Crystal record: Sr2Pt2Al3GaSi2 (C2)

This crystal was derived from SrPtAl2Si (I4mm; itself a constructed crystal) by replacing 25% of the Al by Ga in an ordered pattern.

How was it computed?
Structure relaxed by r2SCAN in the program VASP. Relaxed separately: the machine-learned potential PET-OMat-S and SG4 (VASP).

Computing times, on virtual CPUs of a shared Intel Xeon server
Method | k-points | One run
r2SCAN (VASP) | 6×5×6 | 3.6 min on 2 CPUs
SG4 (VASP) | 6×5×6 | 2.9 min on 1 CPU
PET-OMat-S | n/a | under 1 s on 1 CPU
One run is the wall time to compute the 10-atom cell from scratch, at fixed geometry with those k-points, plus any analysis of its bands, orbitals and charges, which differs between methods.

SG4 is a GGA for solids, built on the semiclassical atom's expansion to fourth order. The density of states is a broadened average over interpolated bands, and can be 20% or more from the value at the Fermi level itself.

Where are the atoms?
data_Sr2Pt2Al3GaSi2
_symmetry_space_group_name_H-M 'C2'
_symmetry_Int_Tables_number 5
_cell_length_a 6.001
_cell_length_b 10.905
_cell_length_c 6.003
_cell_angle_alpha 90
_cell_angle_beta 90.42
_cell_angle_gamma 90
loop_
_atom_site_label
_atom_site_fract_x
_atom_site_fract_y
_atom_site_fract_z
Ga1 0 0.4936 0.5
Al1 0 0.9972 0
Al2 0 0.9957 0.5
Al3 0 0.4956 0
Si1 0.2496 0.8449 0.2481
Sr1 0.2499 0.25 0.2518
Pt1 0.2479 0.1181 0.7521

What does the calculation predict?
Method | Formation energy (eV/atom) | Volume per atom (Å³) | Bulk modulus (GPa) | Density of states within 0.4 eV of E_F (states/eV per atom)
r2SCAN | −0.814 | 19.64 | n/a | 0.34
PET-OMat-S | −0.750 | 19.97 | 84 | n/a
SG4 | −0.744 | 19.27 | n/a | 0.36

It has no band gap in r2SCAN.

What is known of its stability?
At 0 K, PET-OMat-S finds no imaginary vibration in a supercell of 80 atoms. Its r2SCAN energy of mixing from SrPtAl2Si and SrPtGa2Si in the I4mm structure is +3 meV/atom.